Relaxed structures from a DFT study of Be on Si's site in SiC (P63mc)

They can include metastable forms and reference structures, such as a clean host or a free molecule. Learned potentials proposed many of the starting structures, and made any amorphous part.

A periodic cell (BeC200Si199, charge -2), relaxed in HSE06:
400
Lattice="15.3638 0 0 -7.6819 13.3055 0 0 0 20.1123" pbc="T T T"
Si 0 0 0.002
Si 3.076 0.002 0.003
Si 6.151 0.006 0.007
Si 9.212 0.006 0.007
Si 12.287 0.002 0.003
Si 1.539 2.664 0.003
Si 4.619 2.667 0.009
Si 10.744 2.667 0.009
Si 13.824 2.664 0.003
Si 0 5.323 0.003
Si 3.08 5.325 0.007
Si 12.283 5.325 0.007
Si -1.538 7.983 0.002
Si 1.537 7.983 0.002
Si 4.611 7.976 0.007
Si 7.681 7.972 0.009
Si 10.752 7.976 0.007
Si -3.072 10.644 0.003
Si 0 10.646 0.002
Si 3.071 10.644 0.003
Si 6.145 10.641 0.003
Si 9.218 10.641 0.003
Si 7.681 2.67 0.053
Si 6.153 5.318 0.053
Si 9.21 5.318 0.053
C 0 0 1.887
C 3.071 0.001 1.887
C 12.292 0.001 1.887
C 7.681 2.648 1.886
C -1.537 2.66 1.887
C 1.536 2.66 1.887
C 4.61 2.662 1.887
C 10.753 2.662 1.887
C -3.069 5.319 1.889
C 0 5.321 1.887
C 3.068 5.319 1.889
C 6.134 5.329 1.886
C 9.229 5.329 1.886
C -4.61 7.989 1.889
C -1.537 7.984 1.886
C 1.536 7.984 1.886
C 4.61 7.989 1.889
C 7.682 7.982 1.887
C -6.147 10.645 1.887
C -3.075 10.646 1.887
C 0 10.645 1.886
C 3.074 10.646 1.887
C 6.146 10.645 1.887
C -1.542 13.304 1.889
C 1.541 13.304 1.889
Si 0 1.776 2.513
Si 3.084 1.781 2.512
Si 6.18 1.803 2.503
Si 9.183 1.803 2.503
Si 12.279 1.781 2.512
Si -1.542 4.438 2.512
Si 1.541 4.438 2.512
Be 7.682 4.435 2.515
Si 4.651 4.451 2.503
Si 10.712 4.451 2.503
Si -3.081 7.092 2.509
Si 0 7.096 2.512
Si 3.08 7.092 2.51
Si 6.153 7.052 2.503
Si 9.21 7.052 2.503
Si 7.681 9.744 2.512
Si -4.61 9.752 2.512
Si -1.538 9.758 2.512
Si 1.537 9.758 2.512
Si 4.609 9.752 2.512
Si -6.145 12.418 2.513
Si -3.069 12.422 2.512
Si 0 12.428 2.509
Si 3.068 12.422 2.512
Si 6.144 12.418 2.513
C 0 1.775 4.407
C 3.073 1.775 4.406
C 6.146 1.775 4.405
C 9.217 1.775 4.405
C 12.29 1.775 4.406
C -1.537 4.436 4.407
C 1.536 4.436 4.407
C 4.61 4.436 4.405
C 7.681 4.435 4.425
C 10.753 4.436 4.405
C -3.073 7.096 4.405
C 0 7.097 4.406
C 3.073 7.096 4.405
C 6.145 7.095 4.405
C 9.218 7.095 4.405
C -4.609 9.757 4.407
C -1.537 9.758 4.406
C 1.536 9.758 4.406
C 4.608 9.757 4.407
C 7.682 9.757 4.406
C -6.146 12.419 4.407
C -3.073 12.419 4.407
C 0 12.419 4.405
C 3.072 12.419 4.407
C 6.145 12.419 4.407
Si 0 0 5.024
Si 3.075 0.003 5.022
Si 6.147 0.012 5.019
Si 9.216 0.012 5.019
Si 12.288 0.003 5.022
Si 1.539 2.662 5.022
Si 4.619 2.667 5.015
Si 7.681 2.702 4.999
Si 10.744 2.667 5.015
Si 13.824 2.662 5.022
Si 0 5.321 5.023
Si 3.084 5.318 5.019
Si 6.18 5.302 4.999
Si 9.183 5.302 4.999
Si 12.279 5.318 5.019
Si -1.54 7.982 5.022
Si 1.539 7.982 5.022
Si 4.618 7.976 5.019
Si 7.681 7.972 5.015
Si 10.745 7.976 5.019
Si -3.075 10.646 5.023
Si 0 10.648 5.022
Si 3.074 10.646 5.023
Si 6.146 10.642 5.022
Si 9.217 10.642 5.022
C 0 0 6.913
C 3.073 0 6.913
C 6.145 -0.001 6.913
C 9.218 -0.001 6.913
C 12.29 0 6.913
C -1.537 2.662 6.913
C 1.536 2.662 6.913
C 4.609 2.662 6.912
C 7.681 2.655 6.915
C 10.754 2.662 6.912
C -3.073 5.323 6.913
C 0 5.323 6.913
C 3.072 5.323 6.913
C 6.139 5.326 6.915
C 9.224 5.326 6.915
C -4.609 7.984 6.913
C -1.537 7.984 6.913
C 1.536 7.984 6.913
C 4.608 7.984 6.913
C 7.681 7.983 6.912
C -6.146 10.644 6.913
C -3.073 10.644 6.913
C 0 10.645 6.913
C 3.072 10.644 6.913
C 6.145 10.644 6.913
Si 1.537 0.888 7.538
Si 4.611 0.891 7.536
Si 7.681 0.893 7.536
Si 10.751 0.891 7.536
Si 13.826 0.888 7.538
Si 0 3.549 7.538
Si 3.077 3.549 7.536
Si 12.286 3.549 7.536
Si 6.151 3.552 7.532
Si 9.212 3.552 7.532
Si -1.539 6.208 7.537
Si 1.538 6.208 7.537
Si 4.614 6.207 7.537
Si 7.681 6.203 7.532
Si 10.749 6.207 7.536
Si -3.075 8.869 7.537
Si 0 8.871 7.538
Si 3.074 8.869 7.537
Si 6.147 8.867 7.536
Si 9.216 8.867 7.536
Si -4.61 11.532 7.538
Si -1.537 11.534 7.537
Si 1.536 11.534 7.537
Si 4.609 11.532 7.538
Si 7.681 11.53 7.538
C 1.536 0.887 9.433
C 4.609 0.887 9.433
C 7.681 0.885 9.435
C 10.754 0.887 9.433
C 13.827 0.887 9.433
C 0 3.548 9.433
C 3.072 3.549 9.433
C 6.145 3.548 9.433
C 9.218 3.548 9.433
C 12.291 3.549 9.433
C -1.537 6.21 9.433
C 1.536 6.21 9.433
C 4.607 6.211 9.435
C 7.681 6.21 9.433
C 10.756 6.211 9.435
C -3.073 8.871 9.433
C 0 8.871 9.433
C 3.072 8.871 9.433
C 6.145 8.871 9.433
C 9.218 8.871 9.433
C -4.61 11.532 9.433
C -1.537 11.531 9.433
C 1.536 11.531 9.433
C 4.609 11.532 9.433
C 7.681 11.532 9.433
Si 0 0 10.053
Si 3.073 0.001 10.053
Si 6.146 0.001 10.053
Si 9.217 0.001 10.053
Si 12.289 0.001 10.053
Si -1.538 2.662 10.053
Si 1.537 2.662 10.053
Si 4.611 2.663 10.052
Si 7.681 2.662 10.05
Si 10.752 2.663 10.052
Si -3.074 5.323 10.053
Si 0 5.323 10.053
Si 3.073 5.323 10.053
Si 6.145 5.322 10.05
Si 9.217 5.322 10.05
Si -4.61 7.983 10.053
Si -1.537 7.983 10.053
Si 1.536 7.983 10.053
Si 4.609 7.983 10.053
Si 7.681 7.981 10.052
Si -6.146 10.643 10.053
Si -3.073 10.644 10.053
Si 0 10.645 10.053
Si 3.072 10.644 10.053
Si 6.145 10.643 10.053
C 0 0 11.941
C 3.072 0 11.941
C 6.145 0 11.941
C 9.218 0 11.941
C 12.291 0 11.941
C -1.537 2.661 11.941
C 1.536 2.661 11.941
C 4.608 2.661 11.941
C 7.681 2.661 11.94
C 10.754 2.661 11.941
C -3.073 5.322 11.941
C 0 5.322 11.941
C 3.072 5.322 11.941
C 6.145 5.323 11.94
C 9.218 5.323 11.94
C -4.61 7.984 11.941
C -1.537 7.984 11.941
C 1.536 7.984 11.941
C 4.609 7.984 11.941
C 7.681 7.984 11.941
C -6.146 10.645 11.941
C -3.073 10.645 11.941
C 0 10.645 11.941
C 3.072 10.645 11.941
C 6.145 10.645 11.941
Si 0 1.775 12.57
Si 3.073 1.775 12.571
Si 6.146 1.775 12.571
Si 9.217 1.775 12.571
Si 12.29 1.775 12.571
Si -1.537 4.435 12.57
Si 1.536 4.435 12.57
Si 4.61 4.436 12.571
Si 7.681 4.435 12.57
Si 10.753 4.436 12.571
Si -3.074 7.096 12.57
Si 0 7.096 12.57
Si 3.073 7.096 12.57
Si 6.146 7.096 12.571
Si 9.217 7.096 12.571
Si -4.61 9.757 12.57
Si -1.537 9.758 12.57
Si 1.536 9.758 12.57
Si 4.609 9.757 12.57
Si 7.681 9.757 12.571
Si -6.146 12.419 12.57
Si -3.073 12.419 12.57
Si 0 12.419 12.57
Si 3.072 12.419 12.57
Si 6.145 12.419 12.57
C -0.001 1.774 14.462
C 3.073 1.775 14.462
C 6.145 1.775 14.462
C 9.218 1.775 14.462
C 12.29 1.775 14.462
C -1.537 4.435 14.462
C 1.536 4.435 14.462
C 4.609 4.435 14.462
C 7.681 4.435 14.461
C 10.754 4.435 14.462
C -3.073 7.097 14.462
C -0.001 7.097 14.462
C 3.072 7.097 14.462
C 6.145 7.096 14.462
C 9.218 7.096 14.462
C -4.61 9.758 14.462
C -1.537 9.758 14.462
C 1.536 9.758 14.462
C 4.609 9.758 14.462
C 7.681 9.757 14.462
C -6.146 12.419 14.462
C -3.074 12.419 14.462
C -0.001 12.419 14.462
C 3.073 12.419 14.462
C 6.145 12.419 14.462
Si -0.001 0 15.086
Si 3.073 0.001 15.086
Si 6.145 0.001 15.087
Si 9.218 0.001 15.087
Si 12.29 0.001 15.086
Si -1.537 2.662 15.086
Si 1.536 2.662 15.086
Si 4.61 2.662 15.089
Si 7.681 2.663 15.09
Si 10.753 2.662 15.089
Si 0 5.322 15.086
Si 3.073 5.322 15.087
Si 6.146 5.322 15.09
Si 9.217 5.322 15.09
Si 12.29 5.322 15.087
Si -1.537 7.983 15.086
Si 1.536 7.983 15.086
Si 4.61 7.983 15.087
Si 7.681 7.982 15.089
Si 10.753 7.983 15.087
Si -6.146 10.644 15.086
Si -3.074 10.645 15.086
Si 0 10.645 15.086
Si 3.073 10.645 15.086
Si 6.145 10.644 15.086
C 0 0 16.97
C 3.073 0 16.97
C 6.145 0 16.968
C 9.218 0 16.968
C 12.29 0 16.97
C -1.537 2.662 16.97
C 1.536 2.662 16.97
C 4.61 2.662 16.97
C 7.681 2.662 16.969
C 10.753 2.662 16.97
C -3.073 5.322 16.968
C 0 5.323 16.97
C 3.072 5.322 16.968
C 6.146 5.322 16.969
C 9.217 5.322 16.969
C -4.61 7.984 16.968
C -1.537 7.984 16.969
C 1.536 7.984 16.969
C 4.609 7.984 16.968
C 7.681 7.982 16.97
C -6.146 10.644 16.97
C -3.073 10.645 16.97
C 0 10.645 16.969
C 3.072 10.645 16.97
C 6.145 10.644 16.97
Si 1.537 0.888 17.602
Si 4.611 0.889 17.604
Si 7.681 0.89 17.608
Si 10.752 0.889 17.604
Si 13.826 0.888 17.602
Si 0 3.548 17.602
Si 3.075 3.549 17.604
Si 12.288 3.549 17.604
Si 6.148 3.55 17.616
Si 9.214 3.55 17.616
Si -1.539 6.208 17.603
Si 1.538 6.208 17.603
Si 4.611 6.208 17.608
Si 7.681 6.206 17.616
Si 10.752 6.208 17.608
Si -3.075 8.87 17.603
Si 0 8.871 17.602
Si 3.074 8.87 17.603
Si 6.146 8.868 17.604
Si 9.217 8.868 17.604
Si -4.61 11.532 17.602
Si -1.537 11.534 17.603
Si 1.536 11.534 17.603
Si 4.609 11.532 17.602
Si 7.681 11.531 17.602
C 1.536 0.887 19.491
C 4.609 0.888 19.491
C 7.681 0.888 19.485
C 10.754 0.888 19.491
C 13.827 0.887 19.491
C 0 3.548 19.491
C 3.073 3.548 19.491
C 6.147 3.549 19.494
C 9.216 3.55 19.494
C 12.29 3.548 19.491
C -1.537 6.209 19.491
C 1.536 6.209 19.491
C 4.609 6.209 19.485
C 7.681 6.207 19.494
C 10.754 6.209 19.485
C -3.074 8.871 19.491
C 0 8.871 19.49
C 3.073 8.871 19.491
C 6.145 8.87 19.491
C 9.218 8.87 19.491
C -4.61 11.532 19.491
C -1.537 11.532 19.491
C 1.537 11.532 19.491
C 4.609 11.532 19.491
C 7.681 11.532 19.491

A periodic cell (BeC200Si199, net moment 2 μB), relaxed in DD-r2SCAN (15.1% exact exchange):
400
Lattice="15.3472 0 0 -7.6736 13.291 0 0 0 20.0951" pbc="T T T"
Si -0.001 0.001 -0.001
Si 3.069 0.001 -0.002
Si 9.205 0.002 0
Si 12.277 0 0
Si -1.535 2.658 -0.001
Si 1.538 2.659 -0.002
Si 4.606 2.657 0.009
Si 10.738 2.657 -0.001
Si 0 5.316 0
Si 3.07 5.313 -0.002
Si 6.138 5.316 -0.002
Si 9.205 5.317 -0.002
Si 12.276 5.316 0
Si -4.606 7.976 -0.001
Si -1.535 7.976 0
Si 1.534 7.975 -0.001
Si 4.603 7.975 -0.001
Si 7.672 7.975 0
Si -6.14 10.634 0
Si -3.071 10.636 -0.002
Si -0.002 10.637 -0.001
Si 3.068 10.634 0
Si 6.138 10.633 0
C 7.752 2.708 1.846
C -1.539 13.198 1.846
C 12.278 -0.001 1.885
C 15.346 0 1.884
C -1.535 2.659 1.883
C 1.538 2.658 1.882
C 4.607 2.657 1.863
C 10.741 2.659 1.884
C -3.071 5.316 1.885
C 0.001 5.316 1.884
C 3.072 5.314 1.882
C 6.137 5.322 1.882
C 9.21 5.32 1.883
C -4.604 7.975 1.883
C -1.535 7.976 1.885
C 1.534 7.974 1.883
C 4.604 7.976 1.884
C 7.672 7.976 1.884
C -3.071 10.629 1.883
C -0.002 10.634 1.884
C 3.07 10.633 1.885
C 6.138 10.633 1.884
C 9.206 10.633 1.884
C -4.61 13.29 1.882
C 1.538 13.289 1.886
Si 0.004 1.769 2.514
Si 3.094 1.769 2.512
Si 9.202 1.755 2.531
Si 12.279 1.768 2.517
Si -1.534 4.431 2.514
Si 1.539 4.428 2.512
Si 4.619 4.411 2.512
Si 7.659 4.441 2.526
Si 10.741 4.43 2.516
Si -3.07 7.089 2.514
Si 0 7.088 2.514
Si 3.074 7.087 2.514
Si 6.137 7.091 2.514
Si 9.205 7.093 2.516
Si -4.61 9.747 2.516
Si -1.536 9.749 2.516
Si 1.539 9.748 2.517
Si 4.605 9.747 2.513
Si 7.672 9.748 2.513
Si -6.142 12.406 2.514
Si -3.086 12.412 2.526
Si 0.011 12.419 2.531
Si 3.073 12.403 2.516
Si 6.139 12.405 2.513
Be 6.025 1.839 2.649
C 0.002 1.772 4.403
C 3.074 1.77 4.4
C 6.151 1.765 4.403
C 9.212 1.769 4.409
C 12.279 1.772 4.404
C -1.534 4.43 4.403
C 1.536 4.429 4.402
C 4.608 4.428 4.4
C 7.673 4.431 4.407
C 10.743 4.43 4.404
C -3.069 7.089 4.403
C 0 7.088 4.403
C 3.071 7.087 4.403
C 6.139 7.089 4.403
C 9.208 7.089 4.404
C -4.605 9.747 4.404
C -1.535 9.747 4.404
C 1.536 9.746 4.404
C 4.604 9.746 4.403
C 7.674 9.747 4.403
C -6.139 12.405 4.403
C -3.071 12.405 4.407
C 0.005 12.404 4.409
C 3.071 12.404 4.405
C 6.139 12.405 4.403
Si 0.001 0 5.025
Si 3.071 0.002 5.025
Si 6.141 0.018 5.015
Si 9.21 -0.001 5.031
Si 12.279 -0.001 5.026
Si 4.622 2.648 5.01
Si 7.659 2.647 5.015
Si -1.532 2.658 5.024
Si 1.541 2.657 5.021
Si 10.743 2.658 5.027
Si -3.069 5.316 5.025
Si 0.002 5.315 5.023
Si 3.073 5.312 5.021
Si 6.138 5.314 5.025
Si 9.207 5.315 5.026
Si -4.604 7.975 5.025
Si -1.534 7.974 5.025
Si 1.536 7.973 5.024
Si 4.605 7.974 5.025
Si 7.673 7.975 5.025
Si -6.139 10.633 5.025
Si -3.069 10.635 5.026
Si 0 10.633 5.027
Si 3.071 10.632 5.026
Si 6.139 10.633 5.025
C 0.001 0 6.908
C 3.07 0 6.909
C 9.21 -0.001 6.912
C 12.279 0 6.909
C -1.533 2.658 6.908
C 1.536 2.657 6.906
C 4.606 2.657 6.905
C 7.678 2.659 6.908
C 10.745 2.658 6.91
C -3.069 5.316 6.908
C 0.001 5.316 6.907
C 3.071 5.315 6.906
C 6.139 5.316 6.909
C 9.209 5.317 6.909
C -4.604 7.974 6.908
C -1.534 7.974 6.908
C 1.536 7.974 6.908
C 4.605 7.974 6.908
C 7.674 7.975 6.909
C -6.139 10.633 6.909
C -3.069 10.632 6.909
C 0.001 10.631 6.91
C 3.07 10.632 6.909
C 6.139 10.633 6.908
C -1.533 13.286 6.908
Si 1.536 0.886 7.536
Si 4.608 0.886 7.534
Si 7.672 0.887 7.535
Si 10.744 0.886 7.538
Si 13.814 0.886 7.537
Si 0.002 3.544 7.535
Si 3.073 3.542 7.533
Si 6.141 3.541 7.534
Si 9.208 3.543 7.537
Si 12.279 3.544 7.537
Si -1.534 6.202 7.536
Si 1.536 6.201 7.535
Si 4.605 6.201 7.536
Si 7.674 6.202 7.537
Si 10.743 6.202 7.537
Si -3.069 8.861 7.537
Si 0.001 8.86 7.537
Si 3.07 8.86 7.537
Si 6.139 8.86 7.537
Si 9.209 8.861 7.537
Si -4.603 11.519 7.537
Si -1.534 11.52 7.537
Si 1.535 11.518 7.538
Si 4.605 11.519 7.537
Si 7.674 11.519 7.537
C 1.535 0.886 9.426
C 4.605 0.886 9.426
C 7.674 0.886 9.427
C 10.744 0.886 9.428
C 13.813 0.886 9.427
C 0.001 3.544 9.426
C 3.07 3.544 9.425
C 6.139 3.544 9.426
C 9.21 3.545 9.427
C 12.279 3.544 9.427
C -1.534 6.202 9.426
C 1.535 6.202 9.426
C 4.604 6.202 9.426
C 7.674 6.203 9.427
C 10.744 6.203 9.427
C -3.069 8.86 9.427
C 0 8.86 9.427
C 3.07 8.86 9.427
C 6.139 8.861 9.427
C 9.209 8.861 9.427
C -4.604 11.519 9.427
C -1.534 11.518 9.427
C 1.535 11.518 9.428
C 4.604 11.519 9.427
C 7.674 11.519 9.427
Si 0 0 10.047
Si 3.07 0 10.046
Si 6.139 0 10.046
Si 9.208 0 10.047
Si 12.278 0 10.048
Si -1.534 2.658 10.047
Si 1.536 2.658 10.046
Si 4.605 2.658 10.045
Si 7.674 2.658 10.046
Si 10.743 2.659 10.048
Si -3.069 5.316 10.047
Si 0.001 5.316 10.047
Si 3.07 5.316 10.046
Si 6.139 5.316 10.046
Si 9.209 5.316 10.047
Si -4.604 7.975 10.047
Si -1.534 7.974 10.047
Si 1.535 7.974 10.047
Si 4.604 7.974 10.047
Si 7.674 7.974 10.047
Si -6.139 10.633 10.047
Si -3.069 10.633 10.047
Si 0 10.632 10.048
Si 3.069 10.633 10.048
Si 6.139 10.633 10.047
C 0 0 11.931
C 3.069 0 11.93
C 6.139 0 11.931
C 9.208 0 11.931
C 12.278 0 11.932
C -1.535 2.658 11.931
C 1.534 2.658 11.93
C 4.604 2.658 11.93
C 7.674 2.659 11.931
C 10.743 2.658 11.932
C -3.069 5.317 11.932
C 0 5.317 11.931
C 3.069 5.317 11.93
C 6.139 5.317 11.93
C 9.208 5.317 11.931
C -4.604 7.975 11.931
C -1.535 7.975 11.932
C 1.535 7.975 11.931
C 4.604 7.975 11.931
C 7.673 7.975 11.931
C -6.139 10.633 11.931
C -3.07 10.633 11.931
C 0 10.633 11.932
C 3.069 10.633 11.932
C 6.139 10.633 11.932
Si 0 1.772 12.559
Si 3.069 1.772 12.558
Si 6.138 1.772 12.558
Si 9.208 1.772 12.559
Si 12.278 1.772 12.559
Si -1.535 4.431 12.559
Si 1.535 4.43 12.559
Si 4.604 4.431 12.558
Si 7.673 4.431 12.558
Si 10.743 4.431 12.559
Si -3.07 7.089 12.56
Si 0 7.089 12.559
Si 3.069 7.089 12.559
Si 6.139 7.089 12.559
Si 9.208 7.089 12.559
Si -4.605 9.747 12.559
Si -1.535 9.747 12.559
Si 1.535 9.747 12.559
Si 4.604 9.747 12.56
Si 7.673 9.747 12.56
Si -6.139 12.405 12.559
Si -3.07 12.405 12.558
Si 0 12.405 12.559
Si 3.069 12.405 12.559
Si 6.139 12.405 12.56
C -0.001 1.772 14.449
C 3.068 1.772 14.448
C 6.138 1.773 14.448
C 9.208 1.773 14.449
C 12.277 1.772 14.45
C -1.535 4.431 14.45
C 1.534 4.431 14.449
C 4.603 4.431 14.448
C 7.673 4.431 14.449
C 10.742 4.431 14.45
C -0.001 7.089 14.45
C 3.069 7.089 14.449
C 6.138 7.09 14.449
C 9.208 7.089 14.45
C -4.605 9.747 14.45
C -1.535 9.747 14.45
C 1.534 9.747 14.45
C 7.673 9.747 14.45
C -6.14 12.405 14.449
C -3.071 12.405 14.449
C -0.001 12.405 14.449
C 3.069 12.405 14.45
C -3.07 7.089 14.45
C 4.603 9.747 14.45
C 6.138 12.405 14.45
Si -0.001 0 15.07
Si 3.068 0.001 15.069
Si 6.138 0.001 15.068
Si 9.208 0 15.069
Si 12.277 0 15.071
Si -1.535 2.659 15.07
Si 1.534 2.658 15.069
Si 4.603 2.659 15.068
Si 7.672 2.659 15.068
Si 10.742 2.658 15.069
Si -3.07 5.317 15.071
Si -0.001 5.317 15.07
Si 3.069 5.317 15.069
Si 6.138 5.317 15.069
Si 9.207 5.317 15.069
Si -4.605 7.975 15.07
Si -1.535 7.975 15.071
Si 1.534 7.975 15.07
Si 4.603 7.975 15.07
Si 7.673 7.975 15.07
Si -6.14 10.633 15.07
Si -3.071 10.633 15.069
Si -0.001 10.633 15.069
Si 3.069 10.633 15.071
Si 6.138 10.633 15.071
C 4.602 2.66 16.95
C -0.001 0 16.955
C 3.067 0 16.952
C 6.137 0.001 16.952
C 9.207 0.001 16.954
C 12.276 0.001 16.955
C -1.536 2.659 16.955
C 1.533 2.659 16.953
C 7.672 2.659 16.952
C 10.742 2.658 16.954
C -3.07 5.317 16.955
C -0.001 5.317 16.955
C 3.068 5.318 16.953
C 6.137 5.318 16.952
C 9.207 5.318 16.953
C -4.605 7.975 16.955
C -1.536 7.975 16.955
C 1.534 7.976 16.955
C 4.603 7.976 16.955
C 7.672 7.976 16.955
C -6.14 10.633 16.955
C -3.071 10.633 16.953
C -0.001 10.634 16.954
C 3.068 10.634 16.955
C 6.138 10.634 16.955
Si 1.533 0.887 17.582
Si 4.601 0.889 17.579
Si 7.672 0.887 17.578
Si 10.742 0.886 17.583
Si 13.811 0.887 17.583
Si -0.001 3.545 17.583
Si 3.067 3.545 17.581
Si 6.135 3.546 17.579
Si 9.206 3.545 17.578
Si 12.276 3.545 17.583
Si -1.536 6.203 17.583
Si 1.534 6.203 17.583
Si 4.603 6.203 17.582
Si 7.672 6.203 17.582
Si 10.742 6.203 17.583
Si -3.07 8.862 17.583
Si -0.001 8.862 17.583
Si 3.068 8.862 17.583
Si 6.138 8.861 17.583
Si 9.207 8.861 17.583
Si -4.606 11.52 17.582
Si -1.537 11.52 17.578
Si 1.534 11.52 17.583
Si 4.603 11.52 17.584
Si 7.672 11.52 17.583
C 1.534 0.886 19.473
C 4.599 0.889 19.466
C 7.672 0.887 19.468
C 10.74 0.886 19.474
C 13.811 0.886 19.474
C -0.001 3.544 19.474
C 3.068 3.545 19.466
C 6.134 3.547 19.466
C 9.208 3.546 19.469
C 12.275 3.544 19.475
C -1.536 6.203 19.475
C 1.534 6.204 19.474
C 4.603 6.203 19.473
C 7.672 6.204 19.473
C 10.742 6.203 19.474
C -3.07 8.862 19.474
C -0.001 8.863 19.475
C 3.068 8.862 19.474
C 6.138 8.861 19.474
C 9.207 8.861 19.474
C -4.606 11.52 19.473
C -1.537 11.518 19.469
C 1.533 11.521 19.474
C 4.603 11.52 19.474
C 7.672 11.519 19.474
Si 6.133 0.014 20.082
Si 7.658 2.657 20.082
